Relaxed surfaces of LiReO4 (I41cd)

Miller indices refer to the conventional cell with roughly a = 13.6 Å, c = 7.7 Å. A slab's termination, or an adsorbate's site, needn't be the most stable one. Unless it was free, the lattice is the bulk crystal's, which may come from another functional.

A (112) slab (24 Li, 96 O and 24 Re atoms), relaxed in r2SCAN with the first 86 atoms held:
144
Lattice="10.375 0 0 0 19.3329 0 0 0 28.7963" pbc="T T F"
Li 6.793 0.466 11.729
Li 1.606 4.368 11.729
O 3.215 8.349 11.657
O 8.403 15.817 11.657
O 7.63 10.737 11.789
O 2.443 13.43 11.789
O 8.262 1.748 12.035
O 3.075 3.085 12.035
O 2.318 0.073 12.096
O 7.506 4.76 12.096
Re 6.816 9.267 12.197
Re 1.629 14.899 12.197
O 5.222 1.317 12.439
O 0.034 3.516 12.439
Li 3.548 11.949 12.486
Li 8.735 12.217 12.486
O 2.348 5.881 12.718
O 7.535 18.285 12.718
O 5.069 6.582 12.813
Li 9.603 7.116 12.824
Li 4.415 17.05 12.824
O 10.256 17.585 12.813
Re 3.454 7.192 12.909
O 7.956 8.167 12.882
O 2.769 15.999 12.882
Re 8.642 16.974 12.909
O 0.513 8.596 13.059
O 5.701 15.57 13.059
Re 9.386 2.359 13.199
Re 4.198 2.474 13.199
O 2.307 10.743 13.325
O 7.494 13.423 13.325
O 5.585 9.593 13.369
O 0.397 14.573 13.369
Li 6.358 5.299 13.581
O 9.909 11.166 13.643
O 4.721 13 13.643
Li 1.17 18.867 13.581
O 10.33 1.048 13.807
O 5.142 3.786 13.807
Re 0.837 10.066 13.91
Re 6.024 14.1 13.91
O 9.949 5.91 14.282
O 4.762 18.256 14.282
O 3.335 1.753 14.515
O 8.523 3.08 14.515
O 3.199 7.914 14.462
O 8.387 16.253 14.462
O 7.034 6.151 15.168
Li 5.424 10.132 15.24
Li 0.237 14.034 15.24
O 1.847 18.015 15.168
O 6.262 1.07 15.3
O 1.074 3.763 15.3
O 6.894 11.415 15.546
O 1.706 12.751 15.546
O 0.95 9.739 15.607
O 6.137 14.427 15.607
Re 0.26 5.232 15.708
Re 5.447 18.934 15.708
O 3.853 10.984 15.95
O 9.04 13.182 15.95
Li 2.179 2.283 15.997
Li 7.367 2.55 15.997
O 6.167 8.619 16.229
O 0.979 15.547 16.229
Li 3.047 7.383 16.335
O 8.888 7.918 16.323
O 3.7 16.248 16.323
Li 8.234 16.783 16.335
O 1.4 6.333 16.393
Re 7.273 7.308 16.419
Re 2.086 16.859 16.419
O 6.588 17.833 16.393
O 4.332 5.903 16.57
O 9.52 18.263 16.57
Re 8.017 12.025 16.709
Re 2.83 12.141 16.709
O 0.938 1.077 16.835
O 6.126 3.757 16.835
O 9.404 4.906 16.88
O 4.216 19.26 16.88
Li 10.177 9.201 17.092
Li 4.989 14.965 17.092
O 8.54 1.5 17.154
O 3.352 3.334 17.154
O 2.512 5.241 7.278
O 7.699 18.925 7.278
O 9.032 1.619 8.641
O 3.845 3.214 8.641
Re 8.121 0.165 8.821
Re 2.934 4.669 8.821
Li 5.117 1.877 9.456
Li 10.305 2.957 9.456
O 3.762 0.547 9.732
O 6.661 0.492 9.732
O 1.474 4.342 9.732
O 8.949 4.287 9.732
O 3.862 5.868 9.665
O 6.773 6.051 9.711
O 1.586 18.116 9.711
O 9.049 18.298 9.665
O 1.112 1.537 10.012
O 6.299 3.296 10.012
Li 5.21 7.115 10.129
Li 0.023 17.052 10.129
Re 2.194 0.25 10.383
Re 7.382 4.584 10.383
O 6.103 8.647 10.751
O 0.916 15.519 10.751
O 8.977 10.714 17.3
O 3.79 13.452 17.3
Re 9.845 0.404 17.432
Re 4.658 4.429 17.432
O 7.01 6.571 17.936
O 1.823 17.595 17.936
O 1.99 11.419 18.002
O 7.177 12.748 18.002
O 0.879 8.345 18.424
O 6.066 15.821 18.424
Li 4.096 0.427 18.869
Li 9.283 4.406 18.869
O 5.515 1.809 19.048
O 0.327 3.024 19.048
O 9.947 0.09 19.121
O 4.759 4.743 19.121
O 2.499 1.259 19.531
O 7.687 3.574 19.531
O 10.154 5.981 19.549
O 4.967 18.185 19.549
Re 0.942 7.243 19.771
Re 6.129 16.923 19.771
O 2.539 6.556 19.889
O 7.726 17.61 19.889
Re 1.413 2.393 20.256
Re 6.6 2.44 20.256
Li 3.557 5.086 20.591
Li 8.744 19.081 20.591
O 7.511 1.131 20.935
O 2.323 3.702 20.935
O 0.578 8.077 21.205
O 5.765 16.089 21.205
O 0.51 1.629 21.489
O 5.698 3.204 21.489

A (211) slab (24 Li, 96 O and 24 Re atoms), relaxed in r2SCAN with the first 78 atoms held:
144
Lattice="10.375 0 0 -4.1057 14.296 0 0 0 30.8489" pbc="T T F"
Re 0.26 7.526 11.697
O 7.956 3.46 11.948
O 7.034 6.507 12.008
O -2.783 14.129 12.076
O -0.971 8.61 12.249
Re 6.816 2.211 12.295
Re 4.656 9.328 12.267
O 0.513 3.3 12.384
O 0.338 11.446 12.379
Re 6.649 12.794 12.631
Re 1.461 12.716 12.716
O 3.199 4.795 12.829
O 4.332 7.707 12.774
O 1.4 7.287 12.97
O -2.703 11.452 12.969
O 7.63 0.917 13.102
Li -1.132 10.353 13.117
O 0.598 14.173 13.074
O 5.585 2.854 13.328
Li 3.047 6.534 13.706
Re 7.273 6.647 13.707
O 4.769 10.358 13.654
Re 0.837 2.934 14.042
O 2.307 2.044 14.145
O -1.487 6.164 14.092
O 2.405 12.277 14.093
O 5.785 13.275 14.052
O 7.018 8.279 14.225
Li 3.548 0.611 14.467
O 6.167 5.62 14.544
Li 8.735 0.43 14.664
O -0.466 1.993 14.672
O 0.95 4.404 14.949
O -0.389 10.058 14.9
Li 5.424 3.868 14.99
Li 3.621 11.088 15.056
O -1.663 13.392 15.086
O 2.332 9.654 15.481
Li -0.198 5.863 15.556
O 3.393 6.792 15.58
Li 6.866 9.301 15.883
O 4.721 0.753 16.023
O 0.478 7.607 16.001
Re 0.717 9.312 15.995
O -3.163 11.191 15.979
O 7.494 0.232 16.12
O 6.894 3.227 16.142
O 3.853 3.815 16.098
Re -2.477 12.699 16.444
O 5.219 8.633 16.696
O -1.414 5.006 16.824
O 4.297 11.68 16.756
Re 6.024 0.206 17.015
Re 4.079 7.384 17.043
O -3.709 13.784 16.997
O 1.706 2.323 17.127
O -2.224 8.473 17.132
Re 8.017 3.671 17.379
Re 2.83 3.593 17.464
O 1.595 12.881 17.522
O 0.462 9.968 17.577
O 9.04 2.329 17.717
O -1.337 12.46 17.718
O 1.967 5.05 17.822
O 4.893 6.09 17.85
Li 0.237 1.23 17.865
O 2.847 8.028 18.076
O 6.137 1.235 18.402
Li 0.31 11.707 18.453
Re 4.536 11.82 18.454
O 3.774 3.154 18.841
O 7.154 4.153 18.8
Re -1.9 8.107 18.79
O 6.151 11.337 18.839
O -0.431 7.217 18.893
O 4.281 13.452 18.973
Li 0.811 5.784 19.215
O 3.43 10.793 19.291
O 9.839 1.6 7.192
O -1.169 12.147 7.666
Re -0.375 1.631 8.883
O 1.003 11.247 9.179
Re -0.62 11.872 9.247
O 1.245 1.213 9.316
O -0.763 3.223 9.47
O 8.907 0.481 9.598
Li 1.978 9.899 9.986
O -1.662 10.698 10.007
O -0.653 13.362 10.125
O 2.426 4.951 10.163
O 1.036 8.267 10.35
Li 4.103 13.343 10.515
Li 2.52 0.721 10.701
O 6.143 1.627 10.845
O 5.137 4.506 10.754
Li 6.909 4.953 10.953
Li -2.454 9.394 11.021
Li -0.617 4.074 11.14
O 3.219 2.465 11.197
Re 3.495 4.166 11.24
O -0.462 6.05 11.183
O 3.359 9.869 11.257
O 2.475 12.922 11.334
O 6.121 9.327 11.357
O 5.51 12.365 11.394
Li 5.985 5.641 19.449
O 7.185 7.163 19.454
O 0.579 0.837 19.707
O -1.76 9.582 19.663
O -0.362 4.286 19.82
Li 4.873 1.68 19.906
Li 2.792 9.025 19.9
Li 7.656 0.598 20.034
O 3.312 0.603 20.086
O 0.583 12.166 20.241
O 2.107 5.857 20.63
Re 1.775 0.198 20.782
O 8.4 2.182 20.798
O 4.316 8.333 20.827
O 4.88 5.216 20.901
O -2.541 12.796 20.88
O 6.014 0.312 20.974
O 1.235 9.038 20.96
Li -2.37 10.876 21.128
Re 9.163 3.675 21.2
Re 1.126 13.136 21.574
O 7.976 4.813 21.717
Re 3.348 5.312 21.71
O 6.343 10.121 21.669
O -1.014 7.559 21.875
Re 5.293 8.846 22.182
Re 0.051 8.907 22.22
O 1.524 0.956 22.311
O 2.938 3.73 22.311
Li 7.794 6.63 22.254
O -0.879 10.366 22.313
O -0.097 3.428 22.491
O 2.251 12.245 22.484
O -0.21 13.563 22.56
O 6.267 7.519 22.743
Li 1.574 2.685 23.021
O 3.454 6.384 23.025
O 4.311 9.426 23.436
O 0.814 8.64 23.711

A (411) slab (32 Li, 128 O and 32 Re atoms), relaxed in r2SCAN with the first 115 atoms held:
192
Lattice="14.8738 0 0 0.5545 15.6003 0 0 0 30.1333" pbc="T T F"
O 9.748 13.41 11.474
O 3.711 0.645 11.572
O 8.854 0.905 11.591
Li 1.998 1.581 11.625
Li 3.707 7.843 11.597
Re 11.13 12.373 11.574
O 15.262 13.523 11.557
O 2.934 6.039 11.807
Re 1.465 5.129 11.866
O 1.846 3.457 12.02
Re 8.902 5.057 11.957
O 1.966 10.964 12.096
O 13.675 3.273 12.19
O 7.944 6.484 12.164
O 11.957 15.461 12.223
Li 8.029 13.679 12.362
O 12.884 7.311 12.494
Re 0.394 10.405 12.517
O 0.82 0.349 12.58
O 8.017 3.703 12.558
O 4.833 3.775 12.578
O 7.384 11.87 12.819
O 10.371 5.211 12.856
Li 7.829 1.806 12.988
Re 0.83 14.366 13.001
O 0.511 8.786 13.111
O 0.507 5.662 13.206
O 11.675 12.331 13.212
O 3.555 8.664 13.33
O 9.726 9.243 13.444
O 6.543 9.28 13.509
O 6.109 1.187 13.585
Li 6.925 7.396 13.559
O 14.566 11.419 13.733
Li 14.362 7.23 13.769
O 2.09 13.503 13.793
Re 13.559 3.071 13.903
O 5.447 6.174 13.933
Re 6.474 10.94 13.957
O 4.835 11.498 13.981
O 14.321 14.51 14.033
Re 4.765 4.596 14.089
O 4.961 14.617 14.124
Li 12.602 15.436 14.089
O 12.536 1.722 14.239
O 8.518 14.263 14.161
O 3.466 1.654 14.509
O 0.257 2.791 14.545
Li 3.811 13.066 14.534
Re 4.848 0.617 14.609
O 8.98 1.767 14.592
O 12.857 4.489 14.607
O 3.126 4.749 14.626
Li 12.853 11.688 14.632
Li 11.144 5.425 14.659
O 12.08 9.883 14.842
Re 10.611 8.973 14.901
Re 3.175 8.901 14.991
O 10.992 7.301 15.055
O 11.112 14.809 15.131
O 7.948 7.117 15.225
O 2.216 10.329 15.199
O 5.675 3.705 15.258
Li 1.747 1.923 15.397
O 7.156 11.155 15.529
O 9.966 4.193 15.615
O 2.289 7.547 15.593
O 13.98 7.619 15.613
Re 9.54 14.25 15.552
O 1.102 0.114 15.854
O 4.643 9.055 15.891
Re 9.421 2.61 16.036
Li 2.102 5.65 16.023
O 9.657 12.63 16.146
O 5.393 0.575 16.246
O 9.653 9.506 16.241
O 12.701 12.508 16.365
O 0.815 13.124 16.544
O 3.998 13.088 16.479
O 0.381 5.031 16.62
Li 1.198 11.24 16.594
O 10.682 1.747 16.828
Li 8.635 11.074 16.804
O 8.839 15.263 16.768
Re 7.831 6.916 16.938
O 14.593 10.019 16.968
Re 0.746 14.785 16.992
O 13.981 15.342 17.016
O 8.039 2.754 17.068
Li 6.32 3.68 17.124
Re 13.911 8.44 17.124
O 2.235 2.507 17.196
O 13.553 2.861 17.159
O 6.808 5.566 17.274
O 12.612 5.499 17.544
Li 12.402 1.31 17.568
Re 13.994 4.461 17.644
O 3.252 5.612 17.627
O 9.403 6.635 17.58
O 7.13 8.334 17.641
O 12.272 8.593 17.66
Li 5.416 9.27 17.694
Li 7.126 15.532 17.667
Re 4.884 12.817 17.936
O 6.352 13.727 17.876
Re 12.321 12.746 18.026
O 5.264 11.146 18.09
O 4.83 3.053 18.166
O 11.362 14.173 18.234
O 14.821 7.549 18.293
O 2.22 10.962 18.26
Li 10.893 5.768 18.431
Re 3.258 2.493 18.587
O 11.435 11.391 18.628
O 1.428 14.999 18.564
O 0.304 1.288 7.229
O 5.969 9.798 8.565
Re 14.731 1.176 8.864
O 13.596 2.426 9.246
O 5.02 14.931 9.21
O 14.558 15.222 9.17
O 10.635 0.153 9.536
O 13.158 7.966 9.78
O 1.265 1.346 9.86
Li 14.027 13.687 10.009
Re 6.085 9.518 10.233
O 9.239 4.825 10.309
Li 12.622 3.545 10.423
O 0.591 5.401 10.432
O 12.294 5.404 10.448
O 12.375 12.917 10.517
O 5.28 8.029 10.624
O 7.748 9.467 10.709
Re 12.239 7.07 10.891
O 10.594 7.642 10.869
Re 4.925 14.789 10.896
Re 10.509 0.84 11.086
O 11.15 2.445 11.087
O 5.244 10.781 11.099
O 10.652 10.786 11.118
Li 9.554 9.159 11.24
O 14.257 10.437 11.151
O 3.851 13.477 11.302
O 6.51 14.488 11.541
Li 3.647 11.671 11.576
Li 10.693 9.553 18.215
O 8.45 11.617 18.615
Li 9.863 15.32 18.575
O 4.094 8.1 18.669
O 10.215 3.968 18.936
O 13.786 12.915 18.945
Re 3.602 6.493 19.068
O 3.399 0.883 19.215
O 14.527 4.416 19.296
O 3.908 13.345 19.271
O 9.235 1.39 19.516
O 8.519 14.326 19.547
O 12.746 1.359 19.56
Li 6.713 5.321 19.613
O 9.534 8.962 19.615
Li 2.996 14.935 19.582
O 2.577 3.505 19.817
O 4.89 5.698 19.901
Re 9.212 3.047 19.99
O 7.596 3.661 19.972
Re 2.12 10.807 19.975
Re 8.191 12.663 19.964
O 2.205 6.555 20.088
O 7.8 6.76 20.098
Li 0.55 7.58 20.119
O 11.466 6.379 20.209
Li 14.964 13.524 20.247
O 1.158 9.435 20.366
O 6.869 9.433 20.517
Li 5.592 10.797 20.513
O 6.549 12.465 20.522
Li 0.872 3.868 20.568
Re 8.245 8.368 20.602
O 3.698 10.603 20.649
O 1.382 12.226 20.647
Re 13.574 1.154 21.054
O 0.111 2.152 21.099
O 14.086 6.837 21.245
O 9.251 12.197 21.208
O 14.602 15.101 21.238
O 9.848 3.163 21.596
Re 12.476 6.307 21.612
O 12.524 4.668 22.219
O 8.773 8.296 22.213
O 12.51 1.604 22.338
Li 11.465 3.191 22.567
O 11.824 7.319 22.811

A (111) slab (32 Li, 128 O and 32 Re atoms), relaxed in r2SCAN with the first 108 atoms held:
192
Lattice="15.6102 0 0 -3.6384 15.1802 0 0 0 29.5564" pbc="T T F"
O 6.119 9.718 11.532
O 4.77 1.022 11.583
O 12.999 6.537 11.57
O 5.486 12.777 11.637
Re 3.952 2.53 11.723
O 5.492 6.608 11.718
O 2.951 8.306 11.731
Li -1.075 9.91 11.708
Re 5.692 14.486 11.794
O 12.663 2.417 11.895
O 9.541 2.56 11.884
Re 11.342 6.37 12.004
O -0.5 4.323 12.054
O 0.756 10.352 12.301
O 0.531 7.071 12.5
Li 5.244 11.082 12.621
O 1.479 13.054 12.58
O 4.3 15.168 12.565
Li 0.745 0.006 12.825
O 7.077 14.795 12.777
O 6.938 2.916 12.928
O 11.103 4.888 12.858
Li 11.132 2.939 12.99
Re 2.133 7.477 12.999
O 10.844 7.682 13.018
O -0.07 1.733 13.055
O 7.721 7.584 13.123
O 3.375 11.02 13.069
O -1.889 9.016 13.203
O 11.478 11.092 13.217
Re 1.718 11.464 13.209
Li 8.979 14.633 13.194
Re 6.107 6.986 13.28
O 3.858 3.02 13.381
O 2.991 6.023 13.37
O 2.575 0.196 13.54
Re -0.294 3.383 13.49
O 8.977 12.75 13.787
O 12.115 13.733 13.985
O 5.119 8.181 14.051
Li 9.312 8.215 14.107
O 6.517 11.417 14.066
O 1.091 3.961 14.344
O 6.129 5.567 14.263
Li 3.425 15.172 14.311
O 2.038 8.471 14.414
O 5.194 0.381 14.541
O 13.924 3.562 14.504
Li 2.994 4.388 14.476
Re 12.093 12.08 14.485
O 13.291 6.621 14.609
O 8.937 10.047 14.555
O 13.297 0.453 14.689
O 10.756 2.15 14.703
Li 6.731 3.755 14.68
Re 8.119 11.555 14.695
Re 13.497 8.33 14.766
O 1.219 11.442 14.867
O -1.903 11.585 14.856
Re 3.537 0.215 14.976
O 3.667 13.348 15.026
O 8.561 4.196 15.273
O 8.337 0.915 15.471
O 12.105 9.013 15.537
Li 13.049 4.927 15.593
O 9.284 6.899 15.552
O -0.728 8.639 15.749
Li 4.911 9.031 15.797
O -0.34 13.913 15.829
O 11.105 11.941 15.9
Re 9.938 1.322 15.971
O 3.038 1.527 15.99
O 11.18 4.865 16.041
O 4.097 10.758 16.027
Li -0.312 11.964 15.961
O -0.084 1.429 16.094
O 5.916 2.861 16.175
O 3.673 4.936 16.189
Re 9.523 5.309 16.181
Li 1.174 8.477 16.166
Re 13.912 0.831 16.252
O 7.158 15.048 16.342
O 8.024 12.045 16.353
O 6.742 9.22 16.511
Re 3.873 12.408 16.462
O 1.172 6.594 16.759
O 12.924 2.025 17.023
O 14.322 5.261 17.037
O 4.31 7.577 16.957
Li 1.507 2.059 17.079
O 10.296 14.592 17.235
Li 11.23 9.017 17.283
O 5.258 12.985 17.315
O 9.844 2.315 17.386
Li 7.16 13.412 17.447
O 1.132 3.892 17.527
Re 4.288 5.925 17.457
O 9.361 9.406 17.513
O 2.481 12.587 17.476
O 5.486 0.466 17.58
Re 5.692 2.175 17.738
Re 0.314 5.399 17.667
O 1.854 9.478 17.661
O -0.687 11.175 17.675
Li 10.897 12.78 17.651
O 9.024 5.287 17.839
O 5.902 5.43 17.827
Re 7.704 9.239 17.948
O 1.501 6.378 7.209
O 2.623 12.223 7.627
O 5.245 12.861 8.364
Li 7.003 12.358 8.599
O -2.264 12.97 8.609
O 1.317 3.981 8.659
Re 1.497 5.701 8.77
O 10.906 14.602 8.775
Li 10.864 0.177 8.946
Re 3.668 12.396 8.953
O 8.269 13.67 9.066
O 7.423 10.619 9.214
O 12.097 1.494 9.256
O 3.006 6.069 9.566
O 12.738 4.179 9.727
O 0.185 6.36 9.686
Li 0.936 2.551 9.831
O 3.785 10.865 9.777
Re 9.863 13.792 9.833
O 14.731 2.201 9.967
O 7.685 7.943 9.95
O 3.033 13.606 10.009
Re 13.064 2.579 10.22
Li 8.555 6.244 10.22
O 10.459 12.199 10.164
Re -1.716 13.061 10.216
O -0.097 13.661 10.215
O 5.911 15.154 10.217
O 7.323 2.045 10.273
Li 4.519 5.566 10.516
O 10.367 6.415 10.572
Re 7.556 9.549 10.556
O 4.789 3.744 10.812
Li 4.091 9.436 10.892
O -1.784 11.464 10.922
O 7.913 4.704 10.959
O 2.352 2.391 11.077
O -2.747 14.143 11.106
Li 1.509 14.336 11.1
O 9.713 14.666 11.311
Li -0.745 6.097 11.373
Re 7.922 3.049 11.511
O 8.955 9.974 11.456
Li 10.629 10.953 11.608
O 11.647 7.254 18.012
O 12.26 10.294 18.25
O -3.031 13.254 18.321
O 1.325 0.807 18.485
Li 11.794 2.828 18.455
O 4.322 2.872 18.483
O 7.116 2.475 18.697
Li 1.458 13.904 18.664
O 3.292 5.807 18.832
Li 7.461 5.828 18.81
O 7.497 7.741 18.769
Re -1.734 10.503 18.88
O 11.916 4.601 18.996
O 7.152 10.507 18.985
O -0.38 14.019 19.014
O 7.884 13.958 19.057
Li 9.005 1.835 19.212
Re -2.051 14.425 19.186
O 0.189 5.867 19.312
O -1.086 8.954 19.295
Re 2.221 9.634 19.352
Re 11.82 6.275 19.451
O 3.955 9.755 19.556
O 11.068 1.583 19.68
O 8.729 0.065 19.757
O 1.487 11.059 19.929
Li 5.436 10.86 19.969
Re 11.756 0.048 20.232
O 1.571 8.296 20.228
O 2.602 14.028 20.168
O 13.237 6.723 20.324
Li -0.371 7.466 20.253
O -1.774 11.486 20.267
O 13.434 0.267 20.429
O 10.45 6.51 20.441
O 4.971 12.525 20.594
Re 4.227 14.09 20.74
O -2.48 14.491 20.824
O 7.432 14.763 21.721
O 4.208 14.589 22.361
